Relaxed surfaces of Na2Si6O13 (P21/c)

Miller indices refer to the conventional cell with roughly a = 18.2 Å, b = 6.7 Å, c = 5.0 Å, beta = 98.8°. A slab's termination, or an adsorbate's site, needn't be the most stable one. Unless it was free, the lattice is the bulk crystal's, which may come from another functional.

A (100) slab (4 Na, 26 O and 12 Si atoms), relaxed in r2SCAN:
42
Lattice="4.9623 0 0 0 6.692 0 0 0 30.9357" pbc="T T F"
Na 0.149 4.056 7.671
Na 2.63 5.982 7.671
O 2.827 3.804 7.829
O 0.345 6.234 7.829
O 3.452 1.261 8.51
O 0.971 2.085 8.51
Si 0.037 0.762 8.779
Si 2.519 2.584 8.779
O 0.196 0.424 10.369
O 2.677 2.922 10.369
O 0.834 4.635 11.115
O 3.316 5.403 11.115
Si 2.349 4.13 11.379
Si 4.83 5.908 11.379
O 2.55 3.622 12.892
O 0.068 6.417 12.892
O 3.203 1.281 13.979
O 0.722 2.065 13.979
Si 4.729 0.767 14.081
Si 2.248 2.579 14.081
O 0 0 15.468
O 2.481 3.346 15.468
Si 2.715 4.113 16.855
Si 0.233 5.925 16.855
O 4.24 4.627 16.957
O 1.759 5.411 16.957
O 4.894 0.276 18.044
O 2.413 3.07 18.044
Si 0.132 0.784 19.557
Si 2.614 2.562 19.557
O 1.647 1.289 19.821
O 4.128 2.057 19.821
O 2.285 3.77 20.567
O 4.766 6.268 20.567
Si 2.444 4.108 22.157
Si 4.925 5.93 22.157
O 3.991 4.607 22.425
O 1.51 5.431 22.425
O 4.617 0.458 23.107
O 2.136 2.888 23.107
Na 2.332 0.71 23.265
Na 4.813 2.636 23.265

A (011) slab (12 Na, 78 O and 36 Si atoms), relaxed in r2SCAN with the first 42 atoms held:
126
Lattice="8.3311 0 0 1.767 18.0948 0 0 0 27.4368" pbc="T T F"
O 7.08 1.696 12.124
Na 5.185 8.321 12.267
O 3.693 11.28 12.306
O 2.965 4.517 12.422
Si 5.318 11.506 12.39
O 7.951 13.905 12.553
Si 9.553 14.129 12.588
O 7.2 7.144 12.653
O 1.268 10.408 12.717
O 3.843 16.725 12.857
Si 5.456 16.812 12.885
O 5.526 13.006 12.984
Na 2.129 8.213 13.083
O 6.058 10.347 13.176
Si 2.375 11.387 13.289
O 1.53 15.542 13.291
O 1.94 12.949 13.41
Si 6.663 14.005 13.526
Si 7.563 1.404 13.637
O 6.085 15.504 13.577
O 0 0 13.718
O 4.166 0 13.718
Si 2.535 16.691 13.8
O 4.013 2.591 13.86
Si 3.435 4.09 13.911
O 8.158 5.146 14.027
O 8.568 2.553 14.146
Si 7.723 6.708 14.148
O 4.04 7.748 14.26
Na 7.969 9.882 14.354
O 4.572 5.089 14.453
Si 4.642 1.282 14.552
O 6.255 1.37 14.579
O 8.83 7.687 14.72
Si 0.545 3.966 14.849
O 2.898 10.951 14.784
O 2.147 4.19 14.884
Si 4.78 6.588 15.046
O 7.134 13.578 15.015
O 6.405 6.815 15.131
Na 4.913 9.773 15.169
O 3.018 16.399 15.313
O 9.175 17.2 7.461
Na 8.289 8.485 8.41
O 6.483 11.901 8.353
O 5.891 5.377 8.58
O 2.477 14.634 8.674
O 1.972 7.936 8.844
Si 8.496 17.345 8.818
O 3.884 11.231 8.866
O 6.819 17.524 8.886
Si 7.942 11.966 8.965
O 8.498 13.446 9.012
Na 4.963 7.345 9.073
Si 3.965 14.781 9.125
O 4.537 16.221 9.237
O 8.713 10.715 9.385
Si 5.147 11.937 9.359
O 4.94 13.631 9.461
Si 9.452 14.608 9.629
O 6.741 3.068 9.837
O 8.687 15.974 9.799
Si 5.589 17.335 9.834
O 7.222 0.442 9.85
O 2.841 0.556 9.878
Si 6.356 4.687 9.884
O 2.78 5.665 10.029
Na 2.543 10.016 10.032
Si 2.262 1.966 10.184
O 3.273 3.128 10.228
Si 2.325 7.265 10.218
O 6.979 8.013 10.236
Si 7.441 1.842 10.549
O 0.768 2.135 10.529
O 7.624 5.378 10.667
O 5.859 11.58 10.806
Si 3.573 4.632 10.926
O 3.49 8.019 11.007
O 1.753 14.132 11.046
O 5.153 4.736 11.055
Si 7.76 6.932 11.109
O 1.025 7.241 11.268
O 5.949 16.943 11.35
Na 7.808 9.909 11.396
Na 2.29 8.186 16.04
O 4.15 1.152 16.087
O 9.074 10.854 16.169
Si 2.338 11.163 16.328
O 8.345 3.963 16.39
O 6.608 10.075 16.429
O 4.945 13.359 16.382
Si 6.525 13.463 16.51
O 4.239 6.515 16.631
O 2.474 12.717 16.77
O 9.33 15.959 16.908
Si 2.658 16.252 16.888
O 3.12 10.082 17.2
Si 7.773 10.83 17.218
O 6.825 14.967 17.209
Si 7.837 16.129 17.253
Na 7.555 8.079 17.405
O 7.318 12.429 17.408
Si 4.509 0.76 17.603
O 1.411 2.121 17.638
Si 3.743 13.408 17.553
O 3.357 15.027 17.6
O 7.257 17.538 17.559
O 2.876 17.652 17.586
Si 0.646 3.487 17.808
O 5.158 4.464 17.976
Si 4.951 6.158 18.078
O 1.385 7.379 18.052
O 5.561 1.873 18.2
Si 6.133 3.314 18.312
O 1.6 4.648 18.425
Na 5.135 10.75 18.364
Si 2.156 6.129 18.472
O 3.279 0.571 18.551
Si 1.602 0.75 18.618
O 6.214 6.863 18.571
O 8.126 10.159 18.593
O 7.621 3.46 18.763
O 4.207 12.718 18.857
Na 1.809 9.609 19.027
O 3.615 6.193 19.083
O 0.923 0.895 19.976

A (11-1) slab (12 Na, 78 O and 36 Si atoms), relaxed in r2SCAN with the first 44 atoms held:
126
Lattice="8.3311 0 0 -1.1887 18.0087 0 0 0 26.6151" pbc="T T F"
O 5.438 17.059 11.265
O 1.169 2.014 11.38
O 1.222 14.241 11.593
Na 2.058 10.49 11.76
O 5.318 11.628 11.944
O 6.459 8.387 12.136
Si 1.812 7.348 12.255
O 2.246 5.798 12.479
Si 5.854 4.742 12.598
O 2.918 8.429 12.598
Na 7.333 10.563 12.579
O 3.307 17.193 12.768
Si 4.92 17.284 12.776
Si 1.652 2.062 12.92
O 6.433 3.268 12.877
O 6.992 5.836 12.907
O -0.916 14.375 13.09
Si 0.686 14.601 13.075
O 2.657 3.294 13.164
Si 7.2 7.429 13.158
O 0.493 7.668 13.19
O 2.42 0.71 13.308
O 6.585 0.71 13.308
O 3.157 11.76 13.425
Si 2.965 4.827 13.54
O 4.567 5.053 13.525
Si 4.782 11.999 13.457
O 0.994 16.134 13.451
O 4.99 13.592 13.708
O 5.549 16.16 13.738
Si 1.999 17.366 13.695
Si 7.062 2.144 13.839
O 0.343 2.235 13.847
Na 4.649 8.865 14.036
O 0.732 10.999 14.017
Si 6.127 14.686 14.017
O 1.404 13.63 14.136
Si 1.839 12.08 14.36
O 5.522 11.041 14.479
O 6.664 7.8 14.671
Na 1.593 8.938 14.855
O 2.429 5.187 15.022
O 2.482 17.414 15.235
O 6.544 2.369 15.35
Na 6.21 12.76 7.352
O 4.327 13.78 7.643
Na 7.629 9.296 7.822
O 5.782 8.046 7.936
O -0.208 11.473 7.967
O 1.357 8.534 8.2
O 3.084 1.534 8.514
O 5.248 5.426 8.487
Si 4.859 6.975 8.485
O 1.304 5.873 8.631
Na 1.938 10.776 8.594
O 6.305 16.749 8.902
Si 3.688 14.174 9
O 5.401 2.891 9.109
O 2.038 14.007 9.069
Si 0.695 4.557 9.194
O 3.479 7.217 9.212
Si 1.809 7.412 9.156
O 5.449 0.354 9.292
O 1.586 3.311 9.322
Si 4.439 1.597 9.383
O 7.485 4.454 9.409
O 3.878 15.772 9.447
Si -0.584 17.076 9.434
O 1.043 0.546 9.471
Si 5.848 4.347 9.546
O 6.076 11.58 9.485
Si -0.609 11.814 9.478
O -0.505 13.503 9.659
Si 4.875 16.948 9.736
O 0.412 15.949 9.804
Si 2.084 1.807 9.967
Si 0.81 14.321 10.034
O 3.633 10.727 10.106
O 4.255 13.358 10.301
Si 4.75 11.811 10.404
O 0.2 11.091 10.629
O 1.32 7.398 10.689
O 3.583 1.755 10.777
O 5.427 4.797 11.018
Na 4.617 8.918 11.055
Na 7.365 10.51 15.56
O 6.554 14.631 15.597
O 0.068 17.673 15.838
O 2.33 12.03 15.926
O 3.45 8.337 15.986
Si 7.232 7.617 16.211
O 7.727 6.07 16.314
O 0.018 8.701 16.509
Si 2.841 5.107 16.581
Si 1.567 17.621 16.648
O 3.239 3.479 16.811
Si 7.107 2.48 16.879
O 4.156 5.925 16.956
O 3.796 0.873 17.144
Si 4.259 7.614 17.138
O 5.906 7.848 17.13
Si 6.134 15.081 17.069
Si 4.235 2.352 17.181
O -0.227 3.656 17.168
O 4.497 14.974 17.206
Si -0.788 17.831 17.232
O 7.721 1.066 17.323
O 2.065 16.117 17.293
O 0.172 12.211 17.403
Si 2.955 14.871 17.421
O 1.613 5.421 17.546
Si 1.842 12.016 17.46
O 6.581 16.537 17.506
Si -0.037 5.254 17.615
O 5.677 2.679 17.713
Na 1.712 8.652 18.021
O 2.346 13.555 17.984
Si 7.123 12.453 18.13
O 6.734 14.002 18.128
O 0.567 17.894 18.101
O 2.293 10.894 18.415
O 3.859 7.955 18.648
O 6.199 11.382 18.679
Na 4.353 10.132 18.794
O 7.654 5.648 18.973
Na 5.772 6.668 19.263

A (101) slab (12 Na, 78 O and 36 Si atoms), relaxed in r2SCAN with the first 46 atoms held:
126
Lattice="6.692 0 0 0 19.6115 0 0 0 28.1957" pbc="T T F"
O 0.242 2.395 11.675
O 2.084 4.26 11.708
O 5.43 14.348 11.949
O 3.588 16.214 11.982
Na 4.036 10.17 12.123
Si 2.571 17.444 12.182
O 6.303 10.389 12.385
Si 0.794 3.669 12.486
Si 0.761 11.47 12.526
O 6.331 4.782 12.594
O 4.594 6.725 12.65
O 5.425 0.627 12.914
O 1.267 16.978 13.012
O 3.346 18.608 12.963
O 2.098 10.881 13.277
O 0.361 12.824 13.333
Si 5.931 6.136 13.4
Si 5.898 13.937 13.44
O 0.389 7.216 13.542
Si 4.121 0.161 13.745
Na 2.656 7.435 13.804
O 3.104 1.392 13.944
O 1.262 3.257 13.978
O 4.608 13.345 14.218
O 6.45 15.21 14.251
Na 6.002 9.167 14.392
Si 0.775 16.441 14.451
O 3.735 9.386 14.654
Si 2.552 2.665 14.755
Si 2.585 10.466 14.796
O 3.707 3.779 14.863
O 5.444 5.722 14.919
O 0 17.605 15.233
O 4.613 19.235 15.184
O 2.079 15.975 15.281
O 1.248 9.877 15.546
O 2.985 11.82 15.602
Si 4.107 5.133 15.669
Si 4.14 12.934 15.71
O 2.957 6.213 15.811
Si 5.917 18.77 16.014
Na 0.69 6.432 16.073
O 0.242 0.389 16.214
O 2.084 2.254 16.247
O 5.43 12.342 16.487
O 3.588 14.207 16.521
O 3.964 18.425 7.406
O 0.001 15.038 7.736
Na 4.418 11.39 7.755
O 3.963 1.453 8.142
O 5.766 6.411 8.147
Si 3.268 19.587 8.069
O 4.703 8.98 8.207
O 6.089 12.547 8.502
Si 0.473 13.671 8.649
O 1.979 12.975 8.679
O 1.803 19.596 8.746
O 5.477 3.702 8.821
Si 5.823 8.084 8.835
Si 6.22 5.109 8.859
O 0.594 8.615 9.046
Si 6.384 15.839 9.141
O 0.171 17.406 9.14
Si 4.288 2.586 9.247
Na 2.686 9.277 9.185
O 2.956 3.471 9.362
O 0.966 5.098 9.495
O 4.867 15.765 9.757
Si 0.954 18.635 9.802
Na 6.022 10.93 9.945
O 3.628 11.297 9.999
O 0.549 14.727 9.991
Si 2.593 12.494 10.139
Si 2.399 4.713 10.215
O 3.502 5.865 10.264
O 5.416 7.56 10.397
O 6.603 0.01 10.576
O 4.687 1.829 10.606
O 3.19 13.857 10.811
O 2.09 18.082 10.787
O 1.301 11.938 11.044
Si 4.25 15.027 11.074
Si 4.049 7.161 11.165
O 2.938 8.25 11.366
Si 5.92 1.166 11.469
Na 0.685 8.408 11.458
Na 4.031 8.194 16.738
Si 2.574 15.437 16.727
O 6.284 8.353 16.83
Si 0.703 9.441 17.031
Si 0.904 1.575 17.121
O 4.647 4.665 17.151
O 6.536 2.745 17.384
O 5.436 18.132 17.409
O 1.341 14.773 17.589
O 3.257 16.592 17.62
O 2.07 9.042 17.799
O 0.156 10.737 17.932
Si 5.745 11.889 17.981
Si 5.939 4.108 18.056
O 3.895 1.875 18.205
O 0.282 5.305 18.196
Na 2.676 5.672 18.251
O 1.521 0.838 18.439
Si 4.3 17.579 18.394
O 4.312 11.504 18.701
O 6.302 13.131 18.834
Si 0.942 14.016 18.949
Na 6.032 7.326 19.01
Si 3.038 0.763 19.055
O 3.94 7.987 19.15
O 3.517 18.808 19.055
Si 2.874 11.494 19.337
Si 2.477 8.518 19.361
O 2.131 12.9 19.375
O 5.149 16.618 19.449
Si 3.819 2.931 19.547
O 5.325 3.627 19.517
O 2.743 4.055 19.693
O 1.357 7.622 19.989
O 2.42 10.191 20.049
O 0.617 15.149 20.054
Si 6.614 16.626 20.127
Na 1.072 5.213 20.44
O 3.347 1.564 20.459
O 0.618 17.788 20.789

A (120) slab (16 Na, 104 O and 48 Si atoms), relaxed in r2SCAN with the first 78 atoms held:
168
Lattice="4.9623 0 0 0.9708 36.4932 0 0 0 29.188" pbc="T T F"
Si 3.446 29.427 11.638
O 4.653 13.631 11.69
O 0.681 23.235 11.652
Na 0.324 9.838 11.816
Si 5.204 19.462 11.935
O 0.798 25.938 11.91
O 2.748 34.815 11.974
O 0.071 2.499 12.237
Na 3.128 26.294 12.15
O 5.003 29.285 12.16
O 0.195 5.121 12.361
Si 1.215 34.994 12.441
Si 4.968 6.732 12.468
O 2.172 13.782 12.499
O 0.556 20.834 12.713
O 0 0 12.949
O 3.411 7.052 12.903
Si 0.641 14.09 12.917
O 0.485 18.247 12.949
Si 5.292 22.403 12.982
O 2.522 29.441 12.995
O 5.377 15.659 13.186
O 3.761 22.712 13.4
Si 0.965 29.761 13.431
Si 4.718 1.5 13.458
O 5.738 31.373 13.538
O 0.93 7.208 13.739
Na 2.805 10.199 13.748
O 5.862 33.994 13.662
O 3.185 1.678 13.925
O 5.135 10.555 13.989
Si 0.729 17.031 13.964
Na 5.61 26.655 14.082
O 5.252 13.258 14.247
O 1.28 22.863 14.209
Si 2.487 7.066 14.261
O 3.279 26.409 14.435
O 2.263 17.033 14.465
Si 1.127 32.628 14.478
O 0.704 1.827 14.723
Si 2.81 22.725 14.71
O 5.62 28.945 14.753
O 2.677 5.602 14.941
Si 0.48 11.794 14.927
O 2.657 32.491 14.979
Na 3.29 28.699 15.106
Si 2.237 1.829 15.224
O 2.794 8.305 15.199
O 4.744 17.182 15.263
Na 5.124 8.661 15.44
O 2.037 11.652 15.449
O 3.037 21.359 15.526
Si 3.211 17.361 15.73
O 3.162 23.981 15.65
Si 2.972 25.592 15.757
O 5.139 32.642 15.788
O 2.552 3.201 16.002
O 2.481 0.614 16.239
O 2.967 18.86 16.239
O 1.415 25.913 16.193
Si 3.608 32.95 16.206
Si 2.325 4.77 16.271
O 4.518 11.808 16.285
O 3.381 34.519 16.475
O 0.794 5.079 16.689
Si 2.961 12.128 16.72
Si 2.722 20.36 16.747
O 2.771 13.74 16.827
O 2.896 16.361 16.951
O 3.897 26.068 17.028
Na 0.809 29.059 17.038
O 1.189 20.539 17.214
O 3.139 29.416 17.278
Si 3.696 35.891 17.253
Na 2.643 9.022 17.372
O 3.276 5.23 17.498
O 3.256 32.119 17.536
Si 5.453 25.927 17.55
O 1.09 21.592 7.587
O 5.175 8.271 8.145
O 3.301 25.942 8.229
Na 3.337 28.1 8.224
Na 4.984 5.884 8.45
Si 2.364 21.777 8.385
O 3.769 30.942 8.442
O 0.406 0.634 8.465
O 3.151 23.137 8.659
O 2.639 5.095 8.827
Si 0.494 9.61 8.814
O 1.919 10.322 8.925
O 5.028 16.009 8.879
Si 1.761 0.854 9.109
Si 2.946 24.725 9.139
O 3.031 20.513 9.173
O 2.504 2.263 9.26
Si 3.709 16.339 9.549
O 4.42 10.544 9.588
O 3.014 17.778 9.571
O 1.372 24.775 9.631
Si 2.274 3.854 9.728
Si 3.521 31.763 9.704
O 3.428 33.358 9.84
O 3.519 36.111 9.803
O 0.659 3.919 10.099
Si 2.89 10.925 10.134
O 2.799 12.552 10.183
Si 2.725 19.274 10.163
O 2.913 15.246 10.439
Na 2.577 7.104 10.491
Na 0.847 27.604 10.454
O 1.184 19.312 10.638
O 3.833 24.777 10.556
O 3.103 28.307 10.59
Si 3.708 34.76 10.674
Si 5.417 24.696 10.955
O 3.145 3.944 11.122
O 0.329 7.512 11.12
O 3.301 31.013 11.098
Si 3.125 13.803 11.176
O 5.236 34.651 11.169
Si 4.724 3.866 11.451
O 2.619 10.181 11.489
O 3.66 19.434 11.475
O 0.348 8.679 17.699
Si 3.205 14.994 17.737
O 5.239 35.92 17.713
Si 4.804 5.057 18.012
O 3.663 20.703 18.019
O 2.638 11.348 18.068
O 4.783 14.916 18.066
O 5.599 24.34 18.09
Si 3.483 30.657 18.233
Si 5.191 20.593 18.514
O 0.834 27.047 18.599
O 5.067 30.576 18.632
O 2.754 36.041 18.55
O 5.016 3.614 18.749
Na 0.39 11.756 18.698
Na 3.091 27.749 18.734
O 0.167 6.308 19.005
Si 1.212 36.079 19.025
Si 5.039 7.936 19.054
O 2.308 14.941 19.089
O 5.471 21.996 19.348
O 5.38 19.243 19.385
Si 0.693 15.006 19.46
Si 5.379 23.591 19.484
O 4.915 1.082 19.617
Si 4.22 2.521 19.639
O 3.509 8.316 19.6
O 2.565 30.578 19.557
O 0.462 16.597 19.928
Si 0.991 30.628 20.049
O 5.868 34.84 20.015
Si 1.205 18.007 20.079
O 2.901 2.852 20.309
O 1.048 8.539 20.263
Si 2.473 9.25 20.374
O 5.29 13.765 20.361
O 5.749 32.216 20.529
Na 2.945 12.976 20.738
O 2.561 18.226 20.723
O 5.131 24.411 20.746
Si 1.573 33.576 20.803
O 2.754 10.589 21.043
Na 5.562 27.254 20.964
O 5.599 29.412 20.959
O 2.848 33.761 21.601

A (10-2) slab (20 Na, 130 O and 60 Si atoms), relaxed in r2SCAN with the first 90 atoms held:
210
Lattice="6.692 0 0 0 35.8875 0 0 0 28.3742" pbc="T T F"
O 3.104 2.521 11.706
O 6.45 15.289 11.708
O 0 17.877 11.707
O 0.242 20.465 11.706
O 3.588 33.232 11.708
O 3.346 35.82 11.707
Na 0.69 7.992 11.763
O 6.303 10.12 11.81
O 0.361 12.732 11.763
Na 2.656 25.936 11.763
O 3.735 28.063 11.81
O 2.985 30.675 11.763
Si 4.107 6.637 11.883
Si 5.931 24.58 11.883
Si 4.121 1.307 11.988
Si 2.552 4.007 11.973
Si 5.917 19.251 11.988
Si 0.794 21.951 11.973
O 2.098 10.913 12.449
O 4.608 13.55 12.385
O 2.079 16.387 12.37
O 1.248 28.857 12.449
O 5.43 31.494 12.385
O 1.267 34.331 12.37
O 4.594 6.83 13.445
O 5.444 24.773 13.445
O 4.613 1.355 13.523
O 2.084 4.192 13.509
O 5.425 19.299 13.523
O 1.262 22.136 13.509
Si 4.14 13.735 13.921
Si 2.571 16.436 13.906
Si 5.898 31.679 13.921
Si 0.775 34.379 13.906
Si 2.585 11.106 14.011
Si 0.761 29.05 14.011
O 6.331 5.011 14.131
O 0.389 7.623 14.084
Na 6.002 9.75 14.131
O 3.707 22.955 14.131
O 2.957 25.567 14.084
Na 4.036 27.694 14.131
O 0.242 2.454 14.186
Na 2.656 7.925 14.243
O 2.985 12.665 14.243
O 3.588 15.222 14.188
O 3.346 17.81 14.187
O 3.104 20.398 14.186
Na 0.69 25.869 14.243
O 0.361 30.608 14.243
O 6.45 33.165 14.188
O 0 35.753 14.187
O 3.735 10.052 14.29
O 6.303 27.996 14.29
Si 5.931 6.569 14.363
Si 4.107 24.513 14.363
Si 5.917 1.24 14.468
Si 0.794 3.94 14.454
Si 4.121 19.183 14.468
Si 2.552 21.884 14.454
O 1.248 10.846 14.929
O 5.43 13.483 14.865
O 1.267 16.32 14.851
O 2.098 28.789 14.929
O 4.608 31.427 14.865
O 2.079 34.264 14.851
O 5.444 6.762 15.925
O 4.594 24.706 15.925
O 5.425 1.288 16.004
O 1.262 4.125 15.99
O 4.613 19.232 16.004
O 2.084 22.069 15.99
Si 5.898 13.668 16.401
Si 0.775 16.369 16.386
Si 4.14 31.612 16.401
Si 2.571 34.312 16.386
Si 0.761 11.039 16.491
Si 2.585 28.983 16.491
O 3.707 4.944 16.611
O 2.957 7.556 16.564
Na 4.036 9.683 16.611
O 6.331 22.887 16.611
O 0.389 25.499 16.564
Na 6.002 27.627 16.611
O 3.104 2.387 16.666
O 6.45 15.154 16.668
O 0 17.742 16.667
O 0.242 20.33 16.666
O 3.588 33.098 16.668
O 3.346 35.686 16.667
O 3.4 15.367 8.31
O 6.638 33.311 8.31
O 2.167 4.641 8.629
O 4.745 7.404 8.55
O 1.179 22.585 8.629
O 5.293 25.348 8.55
Na 2.613 6.857 8.707
Na 5.813 9.4 8.742
Na 0.733 24.801 8.707
Na 4.225 27.344 8.742
O 6.648 0.042 9.141
O 0.321 2.707 9.115
O 3.39 17.986 9.141
O 3.025 20.651 9.115
O 6.236 5.19 9.278
O 3.802 23.133 9.278
Si 5.93 6.823 9.421
O 0.578 7.698 9.375
Si 4.108 24.767 9.421
O 2.768 25.642 9.375
Si 0.907 4.36 9.465
Si 2.905 16.463 9.453
Si 2.439 22.304 9.465
Si 0.441 34.406 9.453
O 4.084 10.724 9.576
O 2.861 13.173 9.588
Si 3.95 14.38 9.551
O 5.954 28.668 9.576
O 0.485 31.117 9.588
Si 6.088 32.323 9.551
Si 6.359 1.481 9.742
Si 2.834 11.578 9.726
Si 3.679 19.425 9.742
Si 0.512 29.522 9.726
O 5.402 13.758 9.87
O 1.349 16.523 9.894
O 4.636 31.702 9.87
O 1.997 34.467 9.894
O 1.351 11.09 9.997
O 1.995 29.034 9.997
O 3.736 15.635 10.604
O 6.302 33.579 10.604
O 5.423 1.415 10.993
O 4.616 19.358 10.993
O 1.202 4.144 11.092
O 5.454 6.933 11.054
O 2.144 22.088 11.092
O 4.584 24.877 11.054
Si 0.771 16.496 11.436
Si 2.575 34.439 11.436
Si 5.907 13.795 11.453
Si 4.131 31.739 11.453
Na 4.139 9.517 11.638
Si 0.74 11.149 11.567
Na 5.899 27.461 11.638
Si 2.606 29.092 11.567
O 3.72 5.051 11.676
O 2.906 7.644 11.731
O 6.318 22.994 11.676
O 0.44 25.588 11.731
O 6.252 10.031 16.643
O 3.786 27.975 16.643
Na 0.793 8.159 16.736
O 0.374 12.625 16.698
Na 2.553 26.102 16.736
O 2.972 30.568 16.698
Si 4.086 6.527 16.807
Si 5.952 24.47 16.807
Si 4.117 1.18 16.938
Si 2.561 3.88 16.921
Si 5.921 19.123 16.938
Si 0.785 21.824 16.921
O 2.108 10.742 17.32
O 4.548 13.531 17.282
O 1.238 28.686 17.32
O 5.49 31.475 17.282
O 2.077 16.261 17.381
O 1.27 34.204 17.381
O 0.39 2.04 17.77
O 2.956 19.984 17.77
O 4.697 6.585 18.378
O 5.341 24.529 18.378
O 4.695 1.152 18.481
O 2.056 3.917 18.504
O 5.343 19.096 18.481
O 1.29 21.861 18.504
Si 6.18 6.097 18.648
Si 3.013 16.194 18.633
Si 3.858 24.041 18.648
Si 0.333 34.138 18.633
Si 0.604 3.296 18.823
O 6.207 4.502 18.786
O 0.738 6.951 18.799
Si 2.742 21.24 18.823
O 3.831 22.446 18.786
O 2.608 24.895 18.799
Si 6.251 1.213 18.921
Si 4.253 13.315 18.909
Si 3.787 19.156 18.921
Si 5.785 31.259 18.909
O 3.924 9.977 19
Si 2.584 10.852 18.954
O 6.114 27.921 19
Si 0.762 28.796 18.954
O 2.89 12.486 19.097
O 0.456 30.429 19.097
O 3.302 17.633 19.234
O 0.044 35.577 19.234
O 3.667 14.968 19.259
O 6.371 32.912 19.259
Na 2.467 8.275 19.632
Na 0.879 26.219 19.632
Na 5.959 10.818 19.667
O 5.513 13.034 19.746
Na 4.079 28.762 19.667
O 4.526 30.978 19.746
O 1.399 10.271 19.824
O 1.947 28.215 19.824
O 0.054 2.308 20.065
O 3.292 20.252 20.065

A (010) slab (8 Na, 52 O and 24 Si atoms), relaxed in r2SCAN with the first 36 atoms held:
84
Lattice="4.9623 0 0 -1.9958 17.9372 0 0 0 27.392" pbc="T T F"
Si -0.156 4.08 11.229
Si -1.752 16.556 11.248
Na 2.643 8.058 11.333
Si 2.961 11.231 11.262
O 0.313 7.751 11.634
O 2.771 12.796 11.662
O 0.071 2.587 11.781
O 0 0 12.023
O 2.896 15.35 12.265
O 0.195 5.142 12.384
O 2.654 10.186 12.412
Na 0.324 9.879 12.713
Si 4.718 1.381 12.798
Si 0.005 6.706 12.784
Si 3.123 13.857 12.817
O 3.185 1.471 13.29
O 3.411 6.941 13.271
O -0.309 13.63 13.285
O 0.704 1.471 14.102
O 0.93 6.941 14.121
O 2.172 13.63 14.107
Si 2.237 1.381 14.594
Si 2.487 6.706 14.608
Si 0.641 13.857 14.575
Na 2.805 9.879 14.679
O 2.677 5.142 15.008
O 0.172 10.186 14.98
O 0.415 15.35 15.127
O 2.481 0 15.369
O 2.552 2.587 15.611
O 0.29 12.796 15.73
O 2.794 7.751 15.758
Na 0.162 8.058 16.059
Si 0.48 11.231 16.13
Si 0.729 16.556 16.144
Si 2.325 4.08 16.163
O 0.838 6.98 7.369
O 2.211 13.256 7.387
Na 2.821 10.983 7.538
O 0.32 1.405 7.594
Si 2.102 6.686 8.185
O 0.048 10.59 8.214
Si 1.671 1.36 8.273
O 2.646 5.159 8.307
Si 1.122 13.858 8.268
O 0.62 15.371 8.331
O 2.449 0.02 8.656
O 2.51 2.572 8.878
Na -0.053 8.38 8.918
O 2.806 7.718 9.118
O 0.329 13.015 9.357
Si 0.745 16.582 9.414
Si 2.32 4.08 9.451
Si 0.47 11.355 9.509
O 0.8 4.291 9.945
O 2.036 11.047 9.914
O 2.255 16.495 9.952
O 3.278 4.257 10.739
O -0.239 16.424 10.686
O -0.43 11.024 10.829
O 2.051 11.024 16.563
O 0.797 4.257 16.653
O 2.242 16.424 16.706
O 3.281 4.291 17.447
O -0.226 16.495 17.44
O -0.445 11.047 17.478
Si -0.161 4.08 17.941
Si 2.951 11.355 17.883
O 2.81 13.015 18.035
Si -1.737 16.582 17.978
O 0.325 7.718 18.274
O 0.029 2.572 18.514
Na 2.428 8.38 18.474
O 4.931 0.02 18.736
Si 4.152 1.36 19.119
O 0.165 5.159 19.085
Si -1.359 13.858 19.124
O 3.101 15.371 19.061
Si -0.379 6.686 19.207
O 2.529 10.59 19.178
O 2.801 1.405 19.798
Na 0.34 10.983 19.854
O 3.319 6.98 20.023
O -0.27 13.256 20.005
